Relaxed structures: P6/mmm ScB2(10-11) on P63/mmc MoTe2(0001)

4 cells of ScB2(10-11) on 5 of MoTe2(0001), with [1-210] along [1-100]; the film is strained by −0.6% and −2.3% in the plane and +0.4% along its normal. The learned potential PET-MAD placed the film on the substrate, for up to three pairs of terminations. DFT then relaxed up to 6 Å on each side of the interface, with the rest of the substrate held and the rest of the film rigid, and the same atoms of each slab alone.

The interface (48 B, 20 Mo, 24 Sc and 40 Te atoms), relaxed in r2SCAN+rVV10:
132
Lattice="0 6.1415 0 -8.8645 -3.0708 0 0 0 51.84" pbc="T T F"
Te -7.097 -2.047 6.573
Te -5.324 1.024 6.573
Te -1.778 1.024 6.573
Te -3.551 4.094 6.573
Te -0.005 4.094 6.573
Mo -5.326 -1.023 8.362
Mo -7.099 2.048 8.362
Mo -3.553 2.048 8.362
Mo -0.007 2.048 8.362
Mo -1.78 5.119 8.362
Te -7.098 -2.047 10.156
Te -5.325 1.024 10.156
Te -1.779 1.024 10.156
Te -3.552 4.094 10.156
Te -0.006 4.094 10.156
Te -5.319 -1.024 13.634
Te -7.092 2.047 13.634
Te -3.546 2.047 13.634
Te 0 2.047 13.634
Te -1.773 5.118 13.634
Mo -7.092 -2.047 15.429
Mo -5.319 1.024 15.429
Mo -1.773 1.024 15.429
Mo -3.546 4.094 15.429
Mo 0 4.094 15.429
Te -5.319 -1.024 17.225
Te -7.092 2.047 17.225
Te -3.546 2.047 17.225
Te 0 2.047 17.225
Te -1.773 5.118 17.225
Te -7.092 -2.047 20.754
Te -5.319 1.024 20.754
Te -1.773 1.024 20.754
Te -3.546 4.094 20.754
Te 0 4.094 20.754
Mo -5.319 -1.024 22.549
Mo -7.092 2.047 22.549
Mo -3.546 2.047 22.549
Mo 0 2.047 22.549
Mo -1.773 5.118 22.549
Te -7.092 -2.047 24.344
Te -5.319 1.024 24.344
Te -1.773 1.024 24.344
Te -3.546 4.094 24.344
Te 0 4.094 24.344
Te -5.348 -1.03 27.841
Te -3.605 2.047 27.807
Te -0.01 2.037 27.82
Te -7.104 2.056 27.814
Te -1.791 5.1 27.778
Mo -7.114 -2.068 29.645
Mo -5.372 1.024 29.625
Mo -1.824 0.997 29.561
Mo -3.538 4.098 29.6
Mo -0.021 4.111 29.587
Te -5.32 -1.056 31.434
Te -7.131 2.049 31.447
Te -3.572 2.031 31.381
Te -0.078 2.037 31.365
Te -1.772 5.125 31.397
B -7.091 2.2 34.142
Sc -5.144 0.652 34.246
B -7.109 -0.868 34.256
B -2.646 0.663 34.261
Sc -0.743 2.198 34.297
Sc -5.143 3.749 34.281
B -2.649 3.726 34.265
Sc -0.773 5.267 34.274
B -7.639 -2.405 34.71
B -7.643 0.661 34.719
B -3.203 -0.875 34.756
B -3.196 2.195 34.789
B -8.78 -2.413 36.159
B -4.355 -0.871 36.165
B -8.779 0.667 36.158
B -4.349 2.197 36.177
Sc -6.8 2.196 36.534
Sc -6.8 -0.873 36.569
Sc -2.372 0.662 36.586
Sc -2.372 3.731 36.587
B -4.88 0.661 36.875
B -0.434 2.196 36.875
B -4.882 3.73 36.875
B -0.436 5.267 36.873
B -5.979 0.663 38.33
B -1.535 2.196 38.336
B -5.98 3.729 38.33
B -1.539 5.267 38.337
Sc -8.46 -2.412 38.673
Sc -4.034 -0.876 38.674
Sc -8.459 0.661 38.676
Sc -4.034 2.195 38.676
B -6.519 -0.876 39.05
B -2.087 0.659 39.05
B -6.519 2.194 39.05
B -2.087 3.73 39.05
B -7.621 -0.876 40.493
B -3.189 0.659 40.493
B -7.621 2.194 40.493
B -3.189 3.73 40.493
Sc -5.667 0.661 40.848
Sc -1.235 2.196 40.848
Sc -5.667 3.732 40.848
Sc -1.235 5.267 40.848
B -8.162 -2.412 41.2
B -3.73 -0.876 41.2
B -8.162 0.659 41.2
B -3.73 2.194 41.2
B -4.814 -0.877 42.663
B -0.382 0.658 42.663
B -4.814 2.194 42.663
B -0.382 3.729 42.663
Sc -7.3 -0.875 42.955
Sc -2.868 0.66 42.955
Sc -7.3 2.195 42.955
Sc -2.868 3.731 42.955
B -5.336 0.658 43.37
B -0.904 2.194 43.37
B -5.336 3.729 43.37
B -0.904 5.264 43.37
B -6.502 0.658 44.844
B -2.07 2.193 44.844
B -6.502 3.729 44.844
B -2.07 5.264 44.844
Sc -4.532 -0.876 45.227
Sc -0.1 0.66 45.227
Sc -4.532 2.195 45.227
Sc -0.1 3.731 45.227
B -7.075 -0.881 45.312
B -2.643 0.655 45.312
B -7.075 2.19 45.312
B -2.643 3.726 45.312

The strained slab of P6/mmm ScB2(10-11) alone (48 B and 24 Sc atoms), relaxed in r2SCAN+rVV10:
72
Lattice="0 6.1415 0 -8.8645 -3.0708 0 0 0 25.6" pbc="T T F"
B -7.056 -0.875 7.265
Sc -5.16 0.66 7.334
B -2.623 0.66 7.265
B -7.056 2.196 7.265
Sc -0.728 2.195 7.334
Sc -5.16 3.731 7.334
B -2.623 3.731 7.265
Sc -0.728 5.266 7.334
B -7.626 -2.412 7.751
B -3.194 -0.877 7.751
B -7.626 0.658 7.751
B -3.194 2.194 7.751
B -8.8 -2.411 9.197
B -4.368 -0.876 9.197
B -8.8 0.659 9.197
B -4.368 2.195 9.197
Sc -6.823 -0.876 9.6
Sc -2.391 0.659 9.6
Sc -6.823 2.195 9.6
Sc -2.391 3.73 9.6
B -4.889 0.658 9.908
B -0.457 2.194 9.908
B -4.889 3.729 9.908
B -0.457 5.265 9.908
B -5.984 0.659 11.367
B -1.552 2.194 11.367
B -5.984 3.729 11.367
B -1.552 5.265 11.367
Sc -8.471 -2.413 11.702
Sc -4.039 -0.878 11.702
Sc -8.471 0.658 11.702
Sc -4.039 2.193 11.702
B -6.53 -0.879 12.08
B -2.098 0.656 12.08
B -6.53 2.192 12.08
B -2.098 3.727 12.08
B -7.632 -0.879 13.523
B -3.2 0.656 13.523
B -7.632 2.192 13.523
B -3.2 3.727 13.523
Sc -5.678 0.659 13.878
Sc -1.246 2.194 13.878
Sc -5.678 3.729 13.878
Sc -1.246 5.265 13.878
B -8.173 -2.414 14.23
B -3.741 -0.879 14.23
B -8.173 0.657 14.23
B -3.741 2.192 14.23
B -4.825 -0.88 15.693
B -0.393 0.656 15.693
B -4.825 2.191 15.693
B -0.393 3.727 15.693
Sc -7.311 -0.878 15.984
Sc -2.879 0.658 15.984
Sc -7.311 2.193 15.984
Sc -2.879 3.728 15.984
B -5.347 0.656 16.4
B -0.915 2.191 16.4
B -5.347 3.727 16.4
B -0.915 5.262 16.4
B -6.513 0.655 17.874
B -2.081 2.191 17.874
B -6.513 3.726 17.874
B -2.081 5.261 17.874
B -7.086 -0.883 18.342
Sc -4.543 -0.878 18.257
B -2.654 0.652 18.342
Sc -0.111 0.657 18.257
B -7.086 2.188 18.342
Sc -4.543 2.193 18.257
B -2.654 3.723 18.342
Sc -0.111 3.728 18.257
